Relaxed structures from a DFT study of these cases:
- a regular Si-Si bond with added H near the interface of SiO2 on Si(001)
- a regular Si-Si bond near the interface of SiO2 on Si(001)

They can include metastable forms and reference structures, such as a clean host or a free molecule. Learned potentials proposed many of the starting structures, and made any amorphous part.

A periodic cell (H7O86Si166, charge +1), relaxed in r2SCAN:
259
Lattice="12.1738 0 0 0 12.1738 0 -0.3008 0.1299 29.8115" pbc="T T T"
O 6 6.049 0.105
Si 9.372 11.281 0.118
O 3.844 1.365 0.184
Si 2.486 8.94 0.393
Si 2.3 0.891 0.515
Si 9.684 3.665 0.463
O 10.461 10.155 0.489
Si 4.501 5.539 0.619
Si 11.743 7.692 0.608
Si 7.142 10.554 0.627
Si 5.308 1.923 0.68
Si 7.494 6.575 0.666
Si 12.069 3.859 0.76
O 9.929 0.34 1.064
Si 2.343 10.968 1.671
Si 3.538 7.329 1.808
Si 6.107 0.061 1.897
Si 7.229 8.565 1.921
Si 10.932 9.444 1.917
Si 1.22 2.396 1.974
Si 12.117 5.872 1.961
Si 4.84 3.727 2.059
Si 8.452 4.906 2.055
Si 9.715 1.16 2.417
Si 4.179 11.556 3.147
Si 1.778 6.649 3.245
Si 5.343 8.003 3.227
Si 0.531 10.427 3.156
Si 9.058 9.098 3.314
Si 2.974 3.143 3.353
Si 6.656 4.263 3.408
Si 10.268 5.573 3.375
Si 7.726 0.681 3.466
Si 11.644 1.871 3.451
Si 1.14 8.557 4.54
Si 3.571 1.213 4.579
Si 6.015 6.177 4.63
Si 4.765 9.796 4.62
Si 10.886 3.725 4.716
Si 2.377 4.934 4.723
Si 8.463 10.945 4.684
Si 12.108 12.117 4.711
Si 7.208 2.494 4.822
Si 9.671 7.358 4.755
Si 1.777 0.63 6.011
Si 5.339 1.83 6.05
Si 4.22 5.536 6.035
Si 11.538 7.979 6.018
Si 2.944 9.159 5.97
Si 6.592 10.372 6.015
Si 9.082 3.076 6.092
Si 0.544 4.322 6.061
Si 7.819 6.739 6.05
Si 10.267 11.566 6.062
Si 9.679 1.235 7.414
Si 1.151 2.466 7.378
Si 4.783 3.687 7.389
Si 8.44 4.913 7.418
Si -0.062 6.149 7.399
Si 3.582 7.359 7.378
Si 7.22 8.56 7.407
Si 10.891 9.756 7.424
Si 2.353 10.97 7.371
Si 5.995 12.192 7.396
Si 7.831 0.641 8.747
Si 2.966 3.086 8.749
Si 4.167 11.579 8.747
Si 11.505 1.863 8.755
Si 6.609 4.279 8.762
Si 10.281 5.528 8.754
Si 1.767 6.733 8.751
Si 5.399 7.947 8.767
Si 9.051 9.149 8.775
Si 0.539 10.399 8.763
Si -0.066 0.057 10.125
Si 3.567 1.251 10.098
Si 7.239 2.465 10.121
Si 10.904 3.7 10.114
Si 2.378 4.906 10.118
Si 5.996 6.101 10.136
Si 9.643 7.309 10.14
Si 1.133 8.553 10.097
Si 4.786 9.77 10.117
Si 8.443 10.999 10.109
Si 2.955 9.14 11.45
Si 1.753 0.665 11.49
Si 5.397 1.849 11.452
Si 9.068 3.108 11.473
Si 0.574 4.282 11.48
Si 4.177 5.501 11.524
Si 7.821 6.683 11.515
Si 11.486 7.93 11.461
Si 6.612 10.401 11.464
Si 10.266 11.629 11.464
Si 9.685 1.302 12.828
Si -0.029 6.106 12.818
Si 7.189 8.553 12.793
Si 10.838 9.768 12.774
Si 2.339 10.964 12.776
Si 6 12.227 12.834
Si 1.193 2.488 12.899
Si 4.812 3.643 12.854
Si 8.45 4.868 12.927
Si 3.537 7.35 12.862
Si 8.994 9.2 14.124
Si 0.505 10.325 14.096
Si 4.147 11.554 14.14
Si 7.833 0.75 14.166
Si 11.502 1.908 14.218
Si 10.361 5.514 14.195
Si 5.378 7.98 14.174
Si 3.057 3.017 14.294
Si 6.582 4.226 14.288
Si 1.741 6.7 14.259
Si 9.722 7.405 15.442
Si 8.374 11.068 15.441
Si -0.096 12.156 15.421
Si 5.978 6.164 15.5
Si 3.597 1.104 15.635
Si 10.932 3.716 15.647
Si 2.511 4.895 15.611
Si 1.054 8.548 15.569
Si 4.779 9.783 15.559
Si 7.154 2.39 15.756
Si 7.947 6.589 16.66
Si 10.284 11.445 16.728
Si 1.777 0.108 16.811
Si 2.834 9.358 16.829
Si 6.449 10.925 16.787
Si 8.896 3.551 16.893
Si 0.693 4.329 16.942
Si 11.251 8.466 16.896
Si 5.544 1.042 17.008
Si 4.308 5.577 17.031
O 8.297 5.061 17.134
O 10.738 9.964 17.262
O 2.329 10.829 17.327
O 0.413 5.788 17.611
H 4.798 4.349 17.729
H 10.039 0.161 17.893
O 7.848 7.62 17.92
O 1.256 0.771 18.202
O 1.059 3.358 18.204
O 3.068 8.43 18.173
O 6.899 10.158 18.181
O 9.24 3.095 18.428
O 11.341 7.845 18.403
Si 4.142 7.307 18.668
Si 11.712 6.347 18.849
Si 7.034 8.674 18.825
O 10.377 5.461 18.982
O 5.538 8.081 18.973
Si 1.592 2.093 19.054
Si 4.615 1.328 19.212
O 3.204 2.172 19.243
Si 9.675 4.144 19.597
O 4.343 12.002 19.813
O 3.708 6.729 20.145
O 5.631 2.125 20.192
O 0.411 6.338 20.188
O 7.84 8.805 20.215
O 8.397 4.635 20.427
O 0.798 1.98 20.459
O 10.767 3.415 20.501
H 2.141 10.99 20.576
O 6.056 5.71 20.787
O 10.603 0.87 21.141
O 8.011 1.464 21.075
H 2.393 7.985 21.117
O 8.735 11.135 21.123
Si 3.467 11.37 21.054
Si 11.546 2.197 21.188
Si 4.7 6.353 21.395
Si 6.561 2.021 21.511
Si 7.262 4.919 21.515
Si 8.125 9.695 21.537
Si 9.122 0.433 21.643
Si 0.531 6.941 21.678
O 4.198 10.077 21.699
O 1.704 8.043 21.787
O 6.731 3.511 22.119
O 11.308 7.633 22.087
O 3.35 0.333 22.205
O 5.076 7.688 22.214
O 3.989 5.239 22.321
O 6.719 9.834 22.311
O 9.179 9.021 22.538
O 5.87 1.065 22.633
O 0.783 5.667 22.644
Si 5.244 9.249 22.598
O 11.791 2.654 22.721
O 7.77 5.839 22.749
O 3.891 2.67 23.144
Si 4.341 1.125 23.197
O 9.968 4.569 23.184
Si 10.369 8.219 23.247
O 9.036 0.518 23.262
Si 3.862 4.213 23.565
Si 11.002 3.515 23.842
Si 8.94 5.631 23.846
O 9.712 7.019 24.129
Si 1.075 5.297 24.179
O 5.02 9.413 24.207
O 2.446 4.474 24.288
O 11.249 9.139 24.256
O 11.324 0.234 24.44
Si 9.873 0.93 24.569
O 4.259 0.452 24.678
O 10.102 2.518 24.737
O -0.104 4.33 24.743
O 5.031 4.48 24.662
O 1.153 6.655 25.038
O 1.712 11.977 24.965
O 4.868 7.027 25.133
O 8.349 5.041 25.228
Si 5.464 8.49 25.466
Si 0.233 12.148 25.596
O 7.086 8.489 25.676
Si 4.946 5.582 25.84
Si 3.104 12.266 25.753
O 9.117 0.44 25.89
Si 11.176 9.373 25.863
O 9.594 9.42 26.188
O -0.244 10.752 26.305
Si 1.125 7.369 26.482
O 2.271 8.513 26.507
O 0.323 1.309 26.558
O 2.923 1.379 26.735
Si 7.788 5.131 26.73
O 3.656 5.261 26.739
O 11.877 8.133 26.654
Si 8.066 9.31 26.679
O 3.338 10.996 26.723
O 6.257 5.625 26.768
O 7.456 10.808 26.811
O 4.829 8.949 26.889
Si 3.338 9.471 27.246
Si 8.286 12.146 27.163
Si 1.566 1.921 27.441
O 7.724 3.678 27.431
O 8.734 6.165 27.544
O 1.757 3.541 27.598
O 1.383 6.205 27.606
O 7.278 1.114 27.683
Si 2.477 5.001 27.795
O 8.123 8.636 28.156
O 9.304 11.825 28.389
Si 7.34 2.517 28.472
Si 8.733 7.248 28.766
O 3.039 9.389 28.842
O 1.275 1.221 28.884
O 5.905 2.631 29.233
H 0.055 4.265 29.19
H 9.514 4.838 29.23
H 6.074 10.512 29.178
O 3.18 5.133 29.258
O 10.267 7.493 29.303
O 8.532 2.547 29.59
O 0.685 8.463 29.805

A periodic cell (H7O86Si166, charge -1), relaxed in r2SCAN:
259
Lattice="12.1738 0 0 0 12.1738 0 -0.3008 0.1299 29.8115" pbc="T T T"
O 6.011 6.078 0.114
Si 9.362 11.285 0.135
O 3.744 1.378 0.246
Si 2.484 8.958 0.416
O 10.384 10.051 0.394
Si 2.2 0.931 0.589
Si 5.234 1.931 0.631
Si 9.527 3.305 0.602
Si 4.52 5.562 0.642
Si 11.762 7.668 0.635
Si 7.509 6.598 0.7
Si 7.128 10.595 0.651
Si 11.98 3.911 0.813
O 10.023 0.203 1.12
Si 2.322 10.989 1.696
Si 3.552 7.355 1.829
Si 6.129 0.135 1.901
Si 7.236 8.598 1.926
Si 10.906 9.449 1.861
Si 1.18 2.482 2.018
Si 8.498 4.919 2.007
Si -0.011 5.882 2.011
Si 9.716 1.492 2.103
Si 4.873 3.742 2.056
Si 0.501 10.437 3.147
Si 4.197 11.594 3.136
Si 5.36 8.029 3.237
Si 2.995 3.153 3.341
Si 1.799 6.69 3.277
Si 9.068 9.127 3.316
Si 7.865 0.758 3.37
Si 11.583 1.849 3.439
Si 6.705 4.302 3.385
Si 10.281 5.59 3.371
Si 1.146 8.592 4.548
Si 3.588 1.237 4.582
Si 6.028 6.19 4.626
Si 4.78 9.834 4.617
Si 8.463 11.017 4.627
Si 10.902 3.728 4.695
Si 2.404 4.947 4.721
Si 9.684 7.375 4.746
Si 12.123 12.155 4.692
Si 7.236 2.502 4.773
Si 1.788 0.635 6
Si 5.376 1.851 6.026
Si 0.551 4.339 6.043
Si 4.238 5.555 6.036
Si 7.831 6.765 6.045
Si 11.545 8.002 6.018
Si 2.954 9.197 5.969
Si 6.63 10.403 5.989
Si 10.276 11.586 6.029
Si 9.089 3.104 6.07
Si 6.02 0.04 7.38
Si 9.692 1.257 7.389
Si 1.164 2.481 7.36
Si 4.806 3.699 7.378
Si 8.452 4.931 7.406
Si -0.046 6.165 7.388
Si 3.594 7.384 7.369
Si 7.229 8.589 7.393
Si 10.898 9.789 7.409
Si 2.377 11.002 7.377
Si 7.852 0.66 8.734
Si 11.517 1.881 8.738
Si 2.981 3.101 8.733
Si 10.294 5.545 8.743
Si 1.78 6.755 8.743
Si 4.195 11.601 8.743
Si 6.625 4.299 8.756
Si 5.414 7.969 8.759
Si 9.064 9.169 8.764
Si 0.55 10.421 8.753
Si -0.054 0.078 10.116
Si 3.585 1.271 10.091
Si 7.255 2.482 10.112
Si 10.918 3.715 10.104
Si 2.394 4.922 10.106
Si 6.007 6.12 10.128
Si 9.657 7.327 10.13
Si 1.144 8.574 10.09
Si 4.804 9.79 10.114
Si 8.458 11.018 10.101
Si 5.414 1.867 11.448
Si 2.968 9.159 11.443
Si 1.768 0.682 11.482
Si 9.083 3.123 11.467
Si 0.589 4.298 11.47
Si 4.19 5.516 11.518
Si 7.835 6.7 11.507
Si 11.499 7.946 11.455
Si 6.63 10.418 11.462
Si 10.281 11.645 11.458
Si 6.014 0.069 12.832
Si 9.697 1.316 12.825
Si -0.015 6.12 12.811
Si 7.206 8.568 12.79
Si 10.852 9.784 12.77
Si 2.353 10.981 12.772
Si 1.206 2.504 12.893
Si 4.826 3.658 12.852
Si 8.464 4.883 12.921
Si 3.549 7.367 12.855
Si 9.009 9.213 14.123
Si 0.52 10.339 14.093
Si 4.159 11.569 14.139
Si 7.847 0.763 14.168
Si 11.516 1.919 14.214
Si 10.376 5.527 14.191
Si 5.391 7.994 14.169
Si 3.069 3.029 14.292
Si 6.596 4.24 14.286
Si 1.754 6.713 14.255
Si 9.738 7.417 15.443
Si 8.387 11.079 15.445
Si -0.083 12.167 15.419
Si 5.992 6.179 15.498
Si 3.606 1.117 15.639
Si 10.943 3.725 15.645
Si 2.52 4.907 15.611
Si 1.069 8.561 15.568
Si 4.793 9.796 15.559
Si 7.166 2.405 15.759
Si 7.961 6.603 16.658
Si 10.299 11.453 16.728
Si 1.786 0.117 16.813
Si 2.849 9.369 16.83
Si 6.461 10.934 16.791
Si 8.908 3.566 16.896
Si 0.701 4.333 16.941
Si 11.268 8.477 16.897
Si 5.554 1.053 17.014
Si 4.321 5.59 17.028
O 8.312 5.078 17.143
O 10.754 9.974 17.27
O 2.341 10.838 17.336
O 0.414 5.788 17.618
H 4.81 4.367 17.736
H 10.056 0.167 17.896
O 7.861 7.632 17.923
O 1.26 0.773 18.211
O 1.067 3.362 18.207
O 3.085 8.442 18.179
O 6.906 10.167 18.192
O 9.251 3.115 18.437
O 11.361 7.856 18.408
Si 4.156 7.314 18.67
Si 7.045 8.682 18.831
Si 11.722 6.356 18.856
O 10.378 5.484 19.004
O 5.552 8.084 18.985
Si 1.593 2.096 19.059
Si 4.619 1.331 19.218
O 3.205 2.172 19.255
Si 9.682 4.16 19.609
O 4.349 12.005 19.826
O 3.722 6.73 20.148
O 5.626 2.129 20.208
O 0.427 6.337 20.191
O 7.852 8.808 20.222
O 8.406 4.639 20.448
O 0.797 1.987 20.465
O 10.778 3.43 20.509
H 2.155 10.981 20.587
O 6.064 5.698 20.806
O 10.597 0.88 21.131
O 7.998 1.44 21.074
H 2.398 7.968 21.129
O 8.76 11.123 21.139
Si 3.477 11.371 21.068
Si 11.544 2.204 21.197
Si 4.708 6.352 21.403
Si 6.557 2.01 21.525
Si 7.271 4.912 21.541
Si 8.138 9.688 21.55
Si 9.125 0.431 21.651
Si 0.532 6.931 21.687
O 4.212 10.082 21.716
O 1.708 8.032 21.798
O 6.746 3.497 22.134
O 11.305 7.624 22.077
O 3.346 0.334 22.216
O 5.091 7.691 22.211
O 3.988 5.246 22.329
O 6.73 9.836 22.317
O 5.862 1.057 22.646
O 9.183 9 22.551
Si 5.257 9.248 22.615
O 11.777 2.643 22.735
O 0.774 5.658 22.653
O 7.768 5.829 22.779
O 3.897 2.677 23.128
Si 4.333 1.129 23.214
O 9.951 4.545 23.209
O 9.039 0.531 23.263
Si 10.38 8.201 23.257
Si 3.862 4.215 23.574
Si 10.991 3.496 23.868
Si 8.934 5.613 23.887
O 9.728 6.997 24.135
Si 1.07 5.288 24.191
O 11.282 9.117 24.246
O 5.03 9.397 24.218
O 2.437 4.458 24.279
O 11.305 0.219 24.465
Si 9.852 0.912 24.601
O 4.236 0.473 24.696
O 5.03 4.475 24.668
O 10.099 2.5 24.767
O -0.108 4.319 24.751
O 1.155 6.647 25.04
O 1.701 11.98 24.977
O 4.84 7.011 25.136
O 8.348 5.033 25.265
Si 5.467 8.461 25.479
Si 0.223 12.145 25.62
O 7.09 8.43 25.656
Si 3.089 12.262 25.78
O 9.062 0.405 25.885
Si 4.937 5.571 25.862
Si 11.185 9.356 25.858
O 9.597 9.396 26.126
O -0.241 10.735 26.309
Si 1.133 7.353 26.497
O 2.281 8.494 26.514
O 0.311 1.304 26.575
O 11.882 8.117 26.65
O 3.64 5.229 26.736
Si 8.083 9.247 26.661
O 3.347 10.967 26.701
O 2.897 1.35 26.783
Si 7.762 5.06 26.775
O 6.253 5.64 26.773
O 7.445 10.727 26.785
O 4.836 8.928 26.898
Si 8.2 12.109 27.152
Si 3.345 9.454 27.264
O 7.587 3.57 27.354
O 7.093 1.031 27.543
Si 1.542 1.906 27.496
O 1.761 3.525 27.628
O 8.729 6.025 27.635
O 1.382 6.184 27.604
Si 2.478 4.985 27.828
O 8.184 8.543 28.107
Si 7.117 2.417 28.389
O 9.213 11.851 28.386
Si 8.762 7.177 28.802
O 3.038 9.393 28.85
O 1.21 1.207 28.92
O 5.626 2.576 29.032
H 9.409 4.239 29.158
H 6.066 10.511 29.201
H 0.034 4.324 29.262
O 3.203 5.166 29.264
O 10.307 7.402 29.314
O 8.146 2.335 29.612
O 0.699 8.457 29.808

A periodic cell (H7O86Si166, charge +1), relaxed in r2SCAN:
259
Lattice="12.1738 0 0 0 12.1738 0 -0.3008 0.1299 29.8115" pbc="T T T"
O 5.955 6.084 0.078
Si 9.361 11.267 0.082
O 3.79 1.358 0.204
Si 2.474 8.953 0.379
O 10.412 10.093 0.436
Si 2.249 0.888 0.522
Si 4.469 5.563 0.625
Si 7.434 6.661 0.629
Si 11.735 7.709 0.61
Si 7.119 10.585 0.606
Si 5.258 1.922 0.654
H 10.785 3.627 0.677
Si 0.183 4.057 0.8
O 9.921 0.301 1.003
Si 9.178 3.19 1.011
Si 2.327 10.969 1.67
Si 3.528 7.358 1.815
Si 6.117 0.097 1.896
Si 7.201 8.615 1.916
Si 10.904 9.457 1.893
Si 1.208 2.383 2.009
Si 4.833 3.741 2.043
Si 12.144 5.974 2.04
Si 8.366 5.064 2.063
Si 9.673 1.327 2.249
Si 0.514 10.43 3.148
Si 4.182 11.572 3.133
Si 5.332 8.026 3.233
Si 1.811 6.695 3.304
Si 9.046 9.101 3.309
Si 7.789 0.67 3.446
Si 11.587 1.82 3.448
Si 2.98 3.144 3.36
Si 6.621 4.291 3.43
Si 10.262 5.547 3.384
Si 3.577 1.214 4.584
Si 5.989 6.201 4.649
Si 1.134 8.59 4.564
Si 4.76 9.82 4.624
Si 10.882 3.692 4.709
Si 2.378 4.934 4.734
Si 9.663 7.356 4.745
Si 8.447 10.95 4.677
Si -0.039 12.126 4.708
Si 7.221 2.486 4.79
Si 1.787 0.623 6.018
Si 5.354 1.839 6.038
Si 11.528 7.983 6.02
Si 2.944 9.184 5.984
Si 6.598 10.373 6.018
Si 10.27 11.571 6.04
Si 9.071 3.081 6.09
Si 0.534 4.321 6.056
Si 4.21 5.544 6.057
Si 7.813 6.744 6.053
Si 9.679 1.235 7.403
Si 1.151 2.466 7.373
Si 4.789 3.687 7.39
Si 8.436 4.917 7.417
Si -0.067 6.151 7.397
Si 3.573 7.374 7.387
Si 7.214 8.565 7.412
Si 10.885 9.769 7.417
Si 2.364 10.985 7.391
Si 6.002 12.199 7.392
Si 7.835 0.646 8.745
Si 11.503 1.867 8.749
Si 2.965 3.089 8.745
Si 6.61 4.284 8.767
Si 10.277 5.533 8.753
Si 1.76 6.74 8.754
Si 5.397 7.949 8.774
Si 9.05 9.157 8.774
Si 0.536 10.404 8.762
Si 4.181 11.588 8.756
Si -0.068 0.062 10.123
Si 3.57 1.259 10.101
Si 7.242 2.469 10.121
Si 10.904 3.703 10.111
Si 2.38 4.911 10.116
Si 5.994 6.104 10.14
Si 9.644 7.317 10.139
Si 1.129 8.56 10.1
Si 4.793 9.777 10.122
Si 8.444 11.005 10.11
Si 2.956 9.147 11.449
Si 1.753 0.67 11.488
Si 5.4 1.857 11.454
Si 9.07 3.113 11.473
Si 0.575 4.287 11.477
Si 4.176 5.505 11.527
Si 7.822 6.69 11.514
Si 11.485 7.936 11.464
Si 6.617 10.406 11.47
Si 10.267 11.635 11.464
Si 6.003 0.06 12.836
Si 9.687 1.307 12.828
Si -0.027 6.111 12.817
Si 7.194 8.559 12.797
Si 10.838 9.775 12.776
Si 2.34 10.97 12.776
Si 1.193 2.493 12.897
Si 4.815 3.648 12.857
Si 8.453 4.875 12.925
Si 3.538 7.357 12.862
Si 8.997 9.207 14.129
Si 0.507 10.332 14.097
Si 4.148 11.561 14.14
Si 7.836 0.757 14.169
Si 11.503 1.911 14.217
Si 10.363 5.521 14.194
Si 5.38 7.988 14.176
Si 3.058 3.019 14.293
Si 6.587 4.235 14.288
Si 1.743 6.705 14.259
Si 9.729 7.411 15.446
Si 8.376 11.076 15.445
Si -0.093 12.162 15.424
Si 5.984 6.172 15.501
Si 3.599 1.11 15.636
Si 10.931 3.72 15.642
Si 2.514 4.898 15.609
Si 1.058 8.555 15.569
Si 4.782 9.792 15.562
Si 7.16 2.401 15.758
Si 7.952 6.598 16.662
Si 10.287 11.451 16.731
Si 1.781 0.113 16.815
Si 2.837 9.363 16.832
Si 6.449 10.936 16.791
Si 8.901 3.562 16.899
Si 0.69 4.333 16.933
Si 11.258 8.474 16.9
Si 5.547 1.058 17.008
Si 4.312 5.579 17.027
O 8.302 5.072 17.142
O 10.74 9.97 17.265
O 2.329 10.832 17.333
O 0.407 5.797 17.59
H 4.804 4.353 17.726
H 10.043 0.168 17.896
O 7.855 7.633 17.919
O 1.263 0.78 18.206
O 1.042 3.368 18.204
O 3.072 8.431 18.174
O 6.896 10.168 18.186
O 9.252 3.111 18.436
O 11.358 7.857 18.408
Si 4.148 7.307 18.664
Si 11.727 6.355 18.843
Si 7.034 8.683 18.825
O 10.388 5.479 18.993
O 5.542 8.083 18.969
Si 1.589 2.107 19.053
Si 4.613 1.361 19.207
O 3.201 2.203 19.236
Si 9.687 4.16 19.604
O 4.338 12.034 19.803
O 3.722 6.721 20.142
O 5.619 2.157 20.199
O 0.451 6.331 20.167
O 7.836 8.815 20.217
O 8.414 4.649 20.442
O 0.801 1.988 20.462
O 10.779 3.433 20.511
H 2.149 11.002 20.58
O 6.076 5.722 20.797
Si 3.476 11.393 21.046
O 10.596 0.881 21.122
O 8.002 1.479 21.055
H 2.422 7.977 21.11
O 8.723 11.152 21.116
Si 11.546 2.202 21.187
Si 4.714 6.361 21.394
Si 6.559 2.039 21.51
Si 7.278 4.931 21.528
Si 8.136 9.705 21.534
Si 9.113 0.452 21.628
Si 0.562 6.926 21.661
O 4.232 10.104 21.67
O 1.742 8.019 21.79
O 6.743 3.523 22.13
O 11.338 7.628 22.051
O 3.355 0.348 22.205
O 5.081 7.704 22.202
O 4.014 5.25 22.334
O 6.745 9.826 22.338
O 9.225 9.043 22.509
O 5.872 1.079 22.633
O 0.795 5.647 22.628
Si 5.253 9.264 22.585
O 11.78 2.637 22.73
O 7.785 5.848 22.768
O 9.024 0.552 23.245
Si 4.345 1.138 23.201
O 3.901 2.686 23.163
O 9.983 4.576 23.197
Si 10.414 8.234 23.211
Si 3.886 4.23 23.582
Si 11.007 3.509 23.852
Si 8.971 5.658 23.851
O 9.752 7.045 24.104
Si 1.085 5.295 24.168
O 11.314 9.146 24.213
O 4.985 9.428 24.187
O 2.472 4.503 24.307
O 11.279 0.228 24.462
Si 9.835 0.942 24.574
O 4.251 0.463 24.681
O -0.081 4.317 24.739
O 5.056 4.495 24.683
O 10.097 2.526 24.755
O 1.139 6.667 25.008
O 1.696 12.004 24.951
O 4.815 7.04 25.126
O 8.41 5.114 25.262
Si 5.442 8.498 25.434
O 7.071 8.473 25.581
Si 0.218 12.158 25.593
Si 3.088 12.274 25.747
Si 11.195 9.379 25.818
O 9.023 0.456 25.865
Si 4.96 5.61 25.852
O 9.599 9.435 26.074
O -0.232 10.749 26.296
Si 1.121 7.374 26.455
O 2.271 8.513 26.489
O 0.308 1.318 26.555
O 11.87 8.135 26.631
Si 8.086 9.248 26.584
O 2.907 1.376 26.745
Si 7.761 5.059 26.726
O 3.316 10.997 26.708
O 3.701 5.249 26.783
O 6.295 5.729 26.75
O 7.453 10.725 26.805
O 4.832 8.965 26.867
Si 8.243 12.091 27.144
O 7.475 3.527 27.157
Si 3.336 9.472 27.231
Si 1.55 1.925 27.442
O 1.752 3.546 27.596
O 1.385 6.202 27.568
O 7.188 1.003 27.704
Si 2.479 5.004 27.791
O 8.74 5.83 27.774
O 8.196 8.447 27.987
Si 7.16 2.483 28.33
O 9.294 11.786 28.34
Si 8.747 7.135 28.767
O 3.034 9.382 28.827
O 1.233 1.241 28.888
O 5.751 2.609 29.127
H 0.078 4.361 29.159
H 6.035 10.497 29.172
O 3.123 5.153 29.282
O 10.273 7.39 29.326
O 8.349 2.73 29.416
O 0.675 8.465 29.787
